Relaxed structures: amorphous Si68Al19Zr13 oxynitride with 60% N

A learned potential made each cell by melting and quenching, and DFT then relaxed it at 0 K.

A cell of the glass, with its volume free (Al8N36O24Si28Zr5), relaxed in r2SCAN+rVV10:
101
Lattice="10.6363 0 0 0 10.6363 0 0 0 10.6363" pbc="T T T"
O 5.669 1.696 0.072
N 5.007 9.577 0.164
Si 1.4 1.119 0.385
Si 0.762 6.096 0.529
Si 0.768 8.953 0.56
N 0.238 4.504 0.666
N 2.494 8.589 0.784
Si 5.5 5.529 0.853
Si 9.322 2.205 1.209
Si 3.632 9.853 1.279
Al 6.017 2.719 1.371
N 2.549 0.568 1.521
N 6.195 6.949 1.621
N 0.259 1.989 1.838
N 5.076 4.243 1.815
N 7.872 2.43 2.008
O 0.125 9.344 2.018
O 1.03 6.559 2.088
Si 0.684 3.774 2.166
O 9.014 6.848 2.341
O 5.106 1.847 2.638
Si 7.446 6.719 2.737
N 4.442 9.743 2.814
N 2.172 3.498 2.976
Al 5.376 8.175 2.959
Si 10.41 6.423 3.102
Al 1.923 1.288 3.204
Al 4.183 3.422 3.19
N 10.361 4.713 3.411
Si 4.699 0.585 3.607
O 7.081 8.141 3.589
Si 10.633 9.469 3.622
Si 7.999 2.585 3.668
O 7.357 5.497 3.794
O 4.549 7.072 3.93
N 9.147 10.017 4.21
N 10.569 7.711 4.327
N 1.167 10.517 4.325
N 3.426 1.537 4.37
N 9.438 2.365 4.454
Si 2.22 4.408 4.505
N 6.66 2.967 4.565
O 5.922 0.351 4.696
N 3.958 4.449 4.76
N 2.116 6.106 4.782
Si 10.08 3.88 4.92
Si 3.835 6.178 5.023
Zr 8.455 8.322 5.106
N 1.021 3.676 5.509
Si 6.324 1.651 5.638
Si 1.116 7.185 5.594
Zr 7.069 4.779 5.672
Zr 9.423 0.634 5.877
Si 1.629 10.036 5.929
Si 3.475 1.616 6.101
N 9.052 4.698 6.076
O 7.146 6.928 6.06
N 2.086 8.429 6.155
O 3.18 10.6 6.378
O 5.013 1.949 6.533
O 8.029 9.554 6.516
N 7.662 1.525 6.582
N 4.4 6.861 6.56
O 0.129 6.567 6.736
N 0.441 10.53 7.022
Si 1.485 3.654 7.144
Si 6.011 6.89 7.23
N 2.515 2.342 7.254
O 2.372 5.009 7.4
Zr 3.841 8.81 7.377
Si 9.915 5.357 7.468
N 6.136 5.238 7.718
N 0.123 4.024 8.12
N 5.926 8.254 8.221
Al 7.538 9.279 8.243
O 9.346 0.997 8.29
Si 7.735 1.456 8.276
Zr 3.888 5.491 8.423
Si 10.368 10.326 8.609
O 7.305 2.956 8.726
O 9.129 6.159 8.659
N 9.353 8.979 8.651
O 2.972 7.895 8.841
O 4.092 0.597 8.94
N 6.885 0.181 8.975
Al 3.313 2.218 8.955
Si 6.164 4.054 9.021
N 4.496 3.679 9.058
Si 9.222 7.576 9.542
Al 0.241 3.36 9.801
Si 5.44 0.343 9.871
N 1.761 2.342 9.97
O 7.722 7.787 10.153
N 0.574 10.392 10.2
O 9.392 2.441 10.308
O 6.603 4.775 10.448
O 2.189 6.03 10.363
N 4.627 6.59 10.363
Si 3.125 7.396 10.396
Al 5.983 7.989 10.354
N 10.613 7.51 10.563

A cell of the glass, with its volume free (Al8N36O24Si28Zr5), relaxed in r2SCAN+rVV10:
101
Lattice="10.6607 0 0 0 10.6607 0 0 0 10.6607" pbc="T T T"
Si 9.91 0.181 0.043
Si 3.346 4.746 0.105
N 5.62 10.281 0.444
N 1.874 3.991 0.546
O 10.526 5.949 0.454
N 0.058 1.598 0.721
Si 4.281 0.561 0.879
Si 6.341 4.309 0.854
N 7.752 5.3 1.013
N 4.543 7.717 0.998
O 2.979 10.288 1.001
N 4.706 4.842 1.127
N 9.78 9.604 1.34
Zr 0.474 7.972 1.381
Si 0.839 4.954 1.547
Si 5.742 8.972 1.505
O 7.299 8.609 1.59
O 6.558 3.077 1.849
Al 3.392 8.96 2.049
O 7.403 0.704 2.153
Al 4.78 6.295 2.316
Si 0.282 1.947 2.381
N 0.112 3.702 2.363
N 4.522 1.305 2.465
N 1.193 6.239 2.461
Si 8.62 8.965 2.48
Si 6.156 1.718 2.57
Si 7.861 5.946 2.591
O 4.938 9.208 2.896
O 6.371 6.401 3.008
N 9.012 7.301 2.974
N 1.585 1.156 3.071
N 1.946 8.583 3.077
Si 8.257 0.91 3.555
Si 3.171 1.558 3.638
N 9.568 1.983 3.581
Si 9.745 3.726 3.693
N 3.556 6.111 3.708
Si 2.062 6.933 3.688
O 3.33 3.176 3.846
N 8.407 4.748 3.779
N 8.577 9.945 3.95
O 6.918 1.871 4.102
Al 1.579 10.227 4.087
Si 3.771 4.595 4.515
Zr 9.397 6.546 4.907
N 3.07 0.434 4.954
O 10.655 4.4 4.952
N 5.394 4.58 4.96
N 1.069 6.733 5.212
N 0.361 9.478 5.284
Zr 7.019 3.571 5.482
Si 9.329 9.587 5.517
O 2.723 4.631 5.791
Si 1.193 5.098 5.897
O 2.804 8.634 5.943
O 7.725 5.779 5.996
Al 5.875 5.98 6.112
Si 1.213 8.24 6.142
N 8.904 8.071 6.209
Si 3.255 10.178 6.363
O 8.817 0.147 6.476
O 6.531 1.851 6.533
O 5.485 7.522 6.677
N 4.871 10.156 6.98
N 8.685 3.486 7.257
Si 5.424 1.03 7.397
N 6.141 4.676 7.439
N 0.655 4.882 7.455
O 10.612 1.944 7.581
O 4.122 1.98 7.689
Al 7.948 5.111 7.672
N 2.138 10.424 7.724
N 0.894 7.911 7.773
Si 5.444 8.709 7.78
Zr 8.312 1.395 7.912
Si 10.273 3.604 7.915
Al 8.273 7.871 7.953
Si 1.079 0.952 8.334
N 6.933 8.914 8.59
O 6.337 0.977 8.726
N 8.801 6.281 8.79
Si 5.522 4.685 8.939
O 4.222 8.394 8.894
Si 1.279 9.2 8.851
Si 3.493 2.345 9.123
Zr 0.907 6.315 9.147
N 1.831 2.228 9.199
O 3.979 3.96 9.304
N 0.278 10.492 9.336
O 5.421 6.204 9.479
N 10.181 3.813 9.641
Al 6.909 10.339 9.82
N 8.503 0.567 9.851
O 6.484 3.824 9.94
N 2.863 6.165 9.99
Si 4.216 7.213 10.011
Al 9.016 5.243 10.331
N 1.289 8.226 10.269
O 4.161 1.739 10.432
Si 0.767 2.867 10.414

A cell of the glass, with its volume free (Al7N35O24Si27Zr6), relaxed in r2SCAN+rVV10:
99
Lattice="10.5683 0 0 0 10.5683 0 0 0 10.5683" pbc="T T T"
Al 3.814 4.347 0.105
Si 6.062 2.314 0.21
N 4.67 1.33 0.396
Si 2.868 6.791 0.533
Si 6.985 8.192 0.747
N 5.377 8.713 0.763
O 0.131 4.404 0.935
N 6.92 6.475 0.873
N 0.765 9.356 0.897
N 9.072 0.61 1.05
O 4.22 5.825 1.156
N 6.639 2.077 1.884
Si 5.659 6.109 1.987
N 1.96 6.957 1.952
O 7.979 8.846 1.974
Al 4.926 1.033 2.209
Si 8.292 1.608 2.195
Si 1.648 8.644 2.252
Al 9.845 10.017 2.321
O 9.042 2.979 2.4
Si 4.733 8.847 2.35
O 3.153 9.374 2.411
Al 9.891 4.459 2.591
N 6.187 4.804 2.914
N 5.162 7.344 3.04
N 5.657 10.121 3.027
Si 5.956 3.15 3.089
N 4.41 2.486 3.244
Si 7.257 9.686 3.325
O 0.72 4.991 3.4
Si 1.995 5.926 3.436
N 0.461 9.09 3.415
N 8.348 0.448 3.481
N 3.383 5.025 3.894
N 8.784 5.263 4.079
Si 7.155 4.936 4.335
Si 3.461 3.391 4.378
O 6.973 3.136 4.457
N 2.098 7.141 4.612
O 7.615 8.699 4.554
O 1.963 2.829 4.699
Zr 4.377 6.684 4.81
O 9.914 2.421 4.913
Si 0.84 8.231 4.874
O 4.29 8.672 5.148
Zr 8.24 1.601 5.429
N 6.209 5.741 5.541
Si 9.592 5.706 5.544
N 9.966 7.485 5.549
Si 0.657 3.05 5.644
O 4.338 3.208 5.771
Si 8.682 8.656 5.804
O 0.263 4.621 5.967
N 1.526 9.262 6.129
Si 3.283 9.326 6.177
N 9.151 10.329 6.166
O 3.686 0.293 6.429
O 6.353 0.962 6.623
N 8.574 5.443 6.937
O 0.89 2.074 6.953
Si 6.839 5.435 7.084
N 7.789 8.401 7.203
Zr 0.249 0.223 7.344
O 8.52 2.373 7.348
Si 4.897 0.725 7.421
Si 4.508 3.453 7.358
N 6.197 3.873 7.623
O 3.287 4.529 7.64
O 1.352 6.389 7.611
Al 1.675 8.045 7.602
O 3.451 8.337 7.553
Zr 7.48 10.291 8.025
N 4.237 2.051 8.311
Si 7.52 3.073 8.41
Si 2.067 5.246 8.451
Al 9.605 5.296 8.505
N 6.447 6.419 8.539
N 5.397 10.086 8.476
Si 7.851 7.454 8.582
N 0.865 9.129 8.775
N 9.373 0.084 8.935
O 0.638 4.41 8.894
N 9.36 6.945 9.24
O 8.235 4.33 9.314
Zr 4.929 8.366 9.265
O 2.444 0.388 9.674
N 7.406 1.868 9.689
N 7.51 8.717 9.765
Si 3.421 1.687 9.861
O 10.352 2.298 9.94
N 2.766 5.655 9.888
Al 6.786 5.266 10.045
Zr 9.779 8.828 10.001
Si 9.091 1.294 10.085
Si 1.891 9.493 10.114
N 3.043 8.284 10.299
N 2.479 3.017 10.443
Si 0.803 3.492 10.377
N 5.596 3.919 10.481

A cell of the glass, with its volume free (Al8N36O24Si28Zr5), relaxed in r2SCAN+rVV10:
101
Lattice="10.6979 0 0 0 10.6979 0 0 0 10.6979" pbc="T T T"
O 8.276 10.203 0.009
O 6.867 6.403 0.068
Si 0.644 5.743 0.266
Si 4.421 9.226 0.323
O 0.112 8.892 0.428
Al 2.814 3.63 0.452
N 4.049 5.194 0.604
N 3.381 10.603 0.589
O 1.099 4.215 0.721
N 8.853 2.481 0.81
Si 8.292 6.112 0.759
Zr 9.896 10.624 0.886
O 6.327 3.569 0.998
O 8.84 7.499 1.452
Si 10.382 7.99 1.671
N 0.733 6.665 1.823
N 4.61 9.084 2.082
N 3.177 3.392 2.247
N 8 5.323 2.237
Si 3.396 10.329 2.247
Si 3.935 4.923 2.333
Si 6.832 4.117 2.548
Si 8.893 2.295 2.598
N 9.092 0.637 2.746
O 1.933 9.779 2.749
O 10.278 3.085 3.01
O 3.16 6.205 3.021
N 10.101 8.951 3.075
O 3.707 0.906 3.186
N 5.367 4.707 3.183
N 7.292 9.012 3.216
Si 1.579 6.435 3.373
Si 5.637 8.71 3.415
N 7.565 2.911 3.491
Si 3.201 2.405 3.614
Zr 8.107 6.928 3.64
O 5.919 7.078 3.585
Si 8.635 9.938 3.574
Si 0.902 9.334 3.899
O 1.146 5.025 3.989
Si 0.462 3.588 4.291
N 1.696 2.368 4.478
Si 5.656 5.729 4.524
N 1.404 7.783 4.583
O 4.219 2.878 4.793
N 4.752 9.004 4.873
O 9.558 6.614 4.986
N 0.569 10.592 5.008
N 7.249 5.406 5.051
Al 7.704 3.576 5.259
N 8.619 9.962 5.291
Si 1.664 1.087 5.629
N 10.146 3.919 5.651
O 3.034 0.241 5.798
N 4.81 6.054 5.922
N 5.604 0.858 5.96
Si 4.504 10.279 5.957
Al 4.192 7.712 6.147
Si 10.068 10.054 6.122
Si 4.948 2.427 6.16
Si 9.751 5.523 6.181
O 8.393 2.305 6.332
Si 1.079 7.764 6.344
O 6.163 3.484 6.414
Zr 7.54 0.513 6.518
O 0.478 6.239 6.819
Al 10.083 2.52 7.024
N 0.156 8.952 7.093
N 1.214 1.727 7.181
O 9.768 0.514 7.329
Zr 6.401 5.571 7.282
N 2.572 7.528 7.263
O 3.959 2.373 7.447
N 8.6 5.479 7.446
N 4.546 9.192 7.432
O 2.203 4.245 7.488
Al 1.846 5.834 7.916
Si 2.46 2.744 7.982
O 6.463 7.454 7.953
N 7.217 10.144 8.186
Al 0.571 10.621 8.283
Si 3.115 8.781 8.449
Si 6.009 8.938 8.381
N 9.929 3.374 8.658
N 2.256 10.149 8.692
Si 8.888 4.711 8.94
O 4.714 5.584 9.001
N 7.322 4.119 9.46
N 2.427 2.523 9.721
N 1.838 6.028 9.737
Si 7.016 10.608 9.82
O 6.689 1.492 10.041
Si 3.542 6.3 10.041
N 3.678 8.007 9.965
N 5.763 9.487 10.033
Al 2.311 0.641 10.058
N 0.36 0.779 10.088
Zr 10.68 2.781 10.369
Al 5.844 5.035 10.384
N 9.631 5.573 10.4
Si 7.413 2.827 10.613

A cell of the glass, with its volume free (Al8N36O24Si28Zr5), relaxed in r2SCAN+rVV10:
101
Lattice="10.522 0 0 0 10.522 0 0 0 10.522" pbc="T T T"
Zr 1.95 4.469 0.131
O 0.874 6.327 0.055
O 9.022 10.3 0.057
Al 2.097 7.736 0.161
N 2.756 2.458 0.321
O 3.43 9.26 0.293
O 8.837 3.931 0.677
N 3.217 6.351 0.839
Si 7.749 10.13 1.075
Al 0.715 0.595 1.607
N 5.13 1.478 1.573
Si 8.482 7.213 1.595
Si 3.521 2 1.743
O 7.674 8.63 1.769
O 1.818 8.404 1.933
N 1.33 4.222 2.145
Al 3.275 9.492 2.077
Si 8.335 4.288 2.161
O 9.965 7.205 2.294
N 7.826 0.749 2.434
O 5.158 5.557 2.354
N 7.763 5.883 2.387
N 2.517 0.655 2.512
Al 3.833 6.615 2.536
O 6.864 3.603 2.561
N 10.222 9.862 2.667
Al 6.407 1.899 2.835
O 3.746 3.209 2.841
Si 0.405 8.367 2.804
O 4.396 8.378 2.898
N 0.159 1.647 3.07
Si 0.32 3.345 3.171
Si 6.387 5.355 3.297
Si 9.27 0.593 3.392
Si 2.566 4.221 3.356
N 9.281 3.842 3.499
O 2.976 5.703 3.784
Si 1.787 1.264 4.145
O 0.95 8.023 4.31
N 1.632 3.133 4.422
O 6.072 6.859 4.431
Al 5.383 8.502 4.474
O 6.07 1.827 4.713
N 6.473 4.583 4.904
N 8.824 0.921 5.112
O 3.172 1.1 5.09
N 0.941 0.089 5.415
O 3.959 8.837 5.426
N 6.795 9.256 5.423
Zr 8.789 3.367 5.521
Si 0.508 8.897 5.574
Al 7.079 0.533 5.694
Si 5.736 3.232 5.769
O 9.453 8.701 5.845
Si 6.374 6.035 5.865
O 10.12 4.906 6.105
Si 10.144 0.86 6.35
N 4.24 3.589 6.423
Si 7.933 8.358 6.39
Zr 3.099 10.184 6.436
N 10.313 2.497 6.543
N 7.924 6.553 6.489
Zr 1.547 3.584 6.575
N 7.098 3.034 6.817
N 2.324 5.492 6.949
N 5.125 6.301 7.045
N 1.476 8.568 6.966
Si 9.358 5.718 7.277
Si 3.939 4.915 7.444
O 6.932 0.686 7.582
Si 1.716 6.904 7.65
N 10.125 0.06 7.928
N 10.515 6.679 8.079
N 7.644 8.528 8.057
N 4.762 9.315 8.103
O 2.087 2.505 8.167
Si 4.64 7.597 8.171
Si 7.25 2.211 8.288
Si 0.897 9.534 8.414
N 8.513 4.886 8.52
N 2.314 10.515 8.622
Al 6.543 9.801 8.652
N 3.009 7.344 8.799
Zr 7.363 6.695 8.948
N 8.777 2.197 9.084
N 3.822 4.722 9.171
Si 3.742 9.939 9.353
Si 9.693 0.803 9.491
O 4.351 0.905 9.534
Si 2.03 1.618 9.523
O 6.24 2.497 9.55
Si 9.266 3.785 9.602
O 0.354 3.947 9.57
N 5.477 7.08 9.634
Si 10.286 7.184 9.74
N 0.658 8.638 9.794
Si 4.118 6.135 9.985
N 0.596 1.128 10.355
N 8.749 7.031 10.44
N 6.526 10.378 10.416
Si 5.623 1.281 10.483

A cell of the glass, with its volume free (Al8N36O24Si27Zr6), relaxed in r2SCAN+rVV10:
101
Lattice="10.7109 0 0 0 10.7109 0 0 0 10.7109" pbc="T T T"
Si 4.18 8.564 0.014
N 0.707 1.358 0.127
O 7.985 5.606 0.09
Al 2.302 2.175 0.174
N 6.563 1.483 0.333
O 5.905 8.916 0.294
N 1.394 5.737 0.478
O 9.155 2.149 0.786
N 10.522 8.279 0.75
O 8.562 10.359 0.837
Si 5.391 2.461 0.929
Si 7.895 1.118 1.244
Si 4.391 6.635 1.457
O 6.243 4.042 1.553
Al 2.251 4.517 1.6
Al 7.286 5.531 1.599
N 3.493 8.274 1.612
Si 9.518 9.338 1.679
Zr 1.216 7.227 1.822
N 2.092 2.674 1.972
N 3.93 5.135 1.955
O 5.974 6.888 1.955
Zr 0.1 1.752 2.192
N 4.744 2.459 2.536
O 8.4 8.292 2.548
Al 6.255 8.648 2.475
O 6.605 10.332 2.537
Si 5.031 4.122 2.714
N 10.417 10.328 2.729
O 7.85 1.647 2.834
Si 3.213 1.871 3.013
O 1.668 5.361 3.038
O 8.082 5.77 3.112
Si 3.348 9.271 3.154
N 2.936 0.238 3.334
N 10.188 3.56 3.353
O 2.006 8.381 3.604
Si 8.816 7.057 3.703
Si 7.115 0.507 3.818
N 10.517 6.716 3.798
N 4.86 8.85 3.826
Si 0.321 4.988 3.853
O 5.465 4.726 4.117
Si 10.074 10.583 4.369
O 3 2.662 4.493
N 0.291 1.3 4.692
N 8.414 10.535 4.655
Al 0.934 7.852 4.907
N 5.815 0.64 4.968
Si 10.412 2.901 4.953
O 8.369 7.627 5.132
Si 5.076 9.779 5.282
N 0.807 4.223 5.357
O 10.695 9.318 5.411
Zr 2.323 0.821 5.66
Si 2.362 3.677 5.723
Si 5.085 4.829 5.672
Al 8.051 9.209 5.825
N 3.398 5.034 6.024
O 9.308 2.922 6.135
N 6.253 8.921 6.238
N 3.596 9.953 6.152
N 1.817 7.473 6.407
Al 5.847 1.659 6.495
N 5.651 3.476 6.543
N 6.115 5.919 6.515
N 2.443 2.501 6.926
Si 6.145 7.496 7.018
Si 2.58 6.175 7.07
O 7.491 1.518 7.216
O 1.225 10.578 7.167
Si 10.611 9.604 7.33
N 8.985 9.879 7.277
Si 8.642 2.736 7.59
Si 6.422 4.55 7.677
Zr 2.618 9.029 7.758
O 3.832 7.011 7.897
N 4.813 1.355 7.969
Si 8.212 0.317 8.225
N 7.989 4.192 8.17
O 1.82 5.37 8.26
Zr 3.837 3.091 8.415
N 0.431 8.733 8.649
N 6.248 7.47 8.7
N 9.275 1.594 8.752
N 5.221 4.747 8.888
N 6.986 10.261 9.037
Si 4.924 6.371 9.08
O 10.251 6.297 9.354
N 3.655 9.58 9.545
Zr 5.16 0.422 9.645
Al 8.987 5.019 9.555
N 10.4 3.842 9.707
Si 1.051 4.907 9.687
Si 7.026 8.71 9.653
Si 10.164 7.894 9.773
O 8.541 8.215 9.801
O 2.287 3.684 9.93
Si 10.168 2.199 10.09
N 4.12 2.103 10.538
N 4.257 6.873 10.5
